Relaxed structures from a DFT study of N on Ge's site next to a vacancy of Ge in Ge (Fd-3m)

They can include metastable forms and reference structures, such as a clean host or a free molecule. Learned potentials proposed many of the starting structures, and made any amorphous part.

A periodic cell (Ge214N, charge -3), relaxed in HSE06:
215
Lattice="-16.9712 0.0001 0 -0.0001 16.9732 0 0 0 -16.9735" pbc="T T T"
N -1.82 8.895 -16.568
Ge -16.271 0.696 -16.268
Ge -10.604 0.707 -16.265
Ge -4.94 0.693 -16.26
Ge -13.445 3.548 -16.274
Ge -2.118 3.547 -16.27
Ge -7.73 3.584 -16.267
Ge -16.288 6.391 -16.292
Ge -10.593 6.374 -16.268
Ge -13.444 9.193 -16.27
Ge -7.716 9.201 -16.261
Ge -10.591 12.015 -16.26
Ge -13.481 14.805 -16.267
Ge -2.127 14.791 -16.261
Ge -4.854 6.508 -16.212
Ge -16.405 11.929 -16.212
Ge -7.743 14.819 -16.24
Ge -4.681 11.755 -15.926
Ge -0.874 7.949 -15.163
Ge -12.027 2.13 -14.856
Ge -6.354 2.125 -14.856
Ge -0.713 2.12 -14.856
Ge -14.871 4.974 -14.864
Ge -3.535 4.966 -14.853
Ge -12.017 7.788 -14.856
Ge -14.862 10.61 -14.853
Ge -9.154 10.612 -14.851
Ge -12.022 13.43 -14.856
Ge -6.289 13.365 -14.893
Ge -3.537 16.23 -14.851
Ge -9.181 16.257 -14.859
Ge -9.171 4.971 -14.848
Ge -6.268 7.904 -14.753
Ge -0.829 13.344 -14.753
Ge -14.868 16.248 -14.848
Ge -4.679 9.537 -13.708
Ge -2.464 11.757 -13.707
Ge -7.735 6.402 -13.469
Ge -2.176 6.509 -13.534
Ge -16.405 9.251 -13.534
Ge -16.298 14.811 -13.469
Ge -13.447 0.708 -13.45
Ge -7.779 0.712 -13.44
Ge -2.128 0.693 -13.448
Ge -4.948 3.545 -13.439
Ge -16.28 3.557 -13.449
Ge -10.605 3.551 -13.45
Ge -13.454 6.384 -13.449
Ge -10.591 9.203 -13.448
Ge -13.442 12.024 -13.439
Ge -7.746 12.036 -13.427
Ge -4.961 14.821 -13.426
Ge -10.609 14.855 -13.44
Ge -0.733 5.044 -12.111
Ge -14.941 7.808 -12.11
Ge -3.635 7.904 -12.119
Ge -6.289 10.57 -12.099
Ge -0.831 10.71 -12.12
Ge -3.494 13.366 -12.097
Ge -14.863 2.13 -12.034
Ge -9.194 2.132 -12.028
Ge -3.532 2.125 -12.033
Ge -12.027 4.967 -12.035
Ge -6.36 4.972 -12.028
Ge -9.167 7.788 -12.035
Ge -12.022 10.607 -12.033
Ge -14.869 13.435 -12.028
Ge -9.19 13.433 -12.03
Ge -0.713 16.243 -12.035
Ge -12.03 16.27 -12.028
Ge -6.358 16.266 -12.03
Ge -2.121 3.584 -10.658
Ge -4.919 6.401 -10.652
Ge -13.481 9.196 -10.658
Ge -2.127 9.201 -10.671
Ge -16.299 11.994 -10.652
Ge -16.276 0.701 -10.626
Ge -10.607 0.71 -10.614
Ge -4.948 0.712 -10.609
Ge -13.438 3.541 -10.622
Ge -7.771 3.548 -10.617
Ge -16.282 6.386 -10.634
Ge -10.598 6.38 -10.626
Ge -7.743 9.224 -10.645
Ge -10.609 12.023 -10.608
Ge -4.961 12.037 -10.642
Ge -13.445 14.846 -10.617
Ge -2.148 14.82 -10.643
Ge -7.778 14.853 -10.61
Ge -12.023 2.126 -9.2
Ge -6.36 2.132 -9.193
Ge -0.716 2.137 -9.225
Ge -14.859 4.962 -9.218
Ge -9.188 4.963 -9.199
Ge -3.54 4.971 -9.216
Ge -12.034 7.791 -9.225
Ge -6.353 7.788 -9.22
Ge -0.729 7.804 -9.221
Ge -14.868 10.616 -9.216
Ge -9.18 10.605 -9.207
Ge -3.537 10.612 -9.233
Ge -12.029 13.436 -9.193
Ge -6.357 13.433 -9.197
Ge -0.713 13.428 -9.219
Ge -14.859 16.264 -9.199
Ge -9.192 16.268 -9.195
Ge -3.529 16.258 -9.206
Ge -13.437 0.704 -7.786
Ge -7.773 0.71 -7.78
Ge -2.123 0.708 -7.782
Ge -16.266 3.536 -7.798
Ge -10.601 3.54 -7.786
Ge -4.938 3.55 -7.782
Ge -13.432 6.37 -7.798
Ge -7.762 6.38 -7.789
Ge -2.12 6.374 -7.794
Ge -16.271 9.195 -7.794
Ge -10.604 9.198 -7.783
Ge -4.94 9.203 -7.796
Ge -13.447 12.014 -7.782
Ge -7.779 12.024 -7.778
Ge -2.128 12.015 -7.796
Ge -16.276 14.838 -7.789
Ge -10.607 14.849 -7.78
Ge -4.948 14.855 -7.778
Ge -14.853 2.117 -6.373
Ge -9.187 2.126 -6.364
Ge -3.532 2.131 -6.359
Ge -12.014 4.956 -6.373
Ge -6.353 4.967 -6.36
Ge -0.708 4.95 -6.381
Ge -14.847 7.783 -6.381
Ge -9.162 7.791 -6.353
Ge -3.532 7.788 -6.37
Ge -12.027 10.607 -6.36
Ge -6.355 10.607 -6.365
Ge -0.713 10.607 -6.37
Ge -14.864 13.429 -6.359
Ge -9.194 13.436 -6.357
Ge -3.532 13.43 -6.365
Ge -0.716 16.238 -6.353
Ge -12.023 16.263 -6.364
Ge -6.36 16.27 -6.357
Ge -16.266 0.691 -4.954
Ge -13.428 3.531 -4.959
Ge -16.251 6.355 -4.973
Ge -10.589 6.37 -4.954
Ge -10.601 0.703 -4.949
Ge -4.938 0.708 -4.94
Ge -7.766 3.541 -4.949
Ge -2.114 3.549 -4.941
Ge -4.939 6.384 -4.933
Ge -13.445 9.189 -4.942
Ge -7.73 9.196 -4.906
Ge -2.118 9.193 -4.942
Ge -16.28 12.014 -4.933
Ge -10.605 12.014 -4.94
Ge -4.948 12.024 -4.944
Ge -13.438 14.841 -4.948
Ge -7.771 14.846 -4.941
Ge -2.121 14.805 -4.906
Ge -0.686 7.761 -3.553
Ge -12.014 2.117 -3.533
Ge -6.353 2.13 -3.523
Ge -0.708 2.109 -3.54
Ge -14.841 4.945 -3.545
Ge -9.169 4.962 -3.528
Ge -3.524 4.974 -3.516
Ge -12.006 7.783 -3.54
Ge -14.87 10.599 -3.516
Ge -9.172 10.616 -3.519
Ge -3.535 10.61 -3.524
Ge -12.027 13.429 -3.523
Ge -6.359 13.435 -3.517
Ge -14.859 16.245 -3.527
Ge -3.541 16.247 -3.519
Ge -9.188 16.264 -3.527
Ge -6.277 7.808 -3.446
Ge -0.733 13.352 -3.446
Ge -13.432 0.691 -2.12
Ge -7.762 0.701 -2.11
Ge -2.12 0.696 -2.116
Ge -16.251 3.516 -2.135
Ge -10.589 3.536 -2.12
Ge -4.938 3.557 -2.106
Ge -13.413 6.355 -2.135
Ge -7.754 6.386 -2.104
Ge -2.096 6.391 -2.099
Ge -16.287 9.171 -2.099
Ge -10.593 9.195 -2.116
Ge -13.454 12.014 -2.106
Ge -7.736 11.994 -2.088
Ge -16.282 14.829 -2.104
Ge -10.598 14.838 -2.11
Ge -4.919 14.811 -2.088
Ge -4.854 9.251 -1.981
Ge -2.176 11.929 -1.981
Ge -14.847 2.109 -0.707
Ge -9.162 2.137 -0.699
Ge -3.532 2.12 -0.702
Ge -0.686 4.937 -0.729
Ge -12.006 4.95 -0.707
Ge -6.277 5.044 -0.682
Ge -14.834 7.761 -0.729
Ge -9.166 7.804 -0.686
Ge -12.017 10.607 -0.702
Ge -14.941 13.353 -0.682
Ge -9.167 13.428 -0.702
Ge -12.034 16.238 -0.699
Ge -6.353 16.243 -0.702
Ge -0.729 16.242 -0.686
Ge -6.269 10.71 -0.586
Ge -3.635 13.343 -0.585
Ge -3.226 7.948 -0.541
Ge -0.874 10.3 -0.541
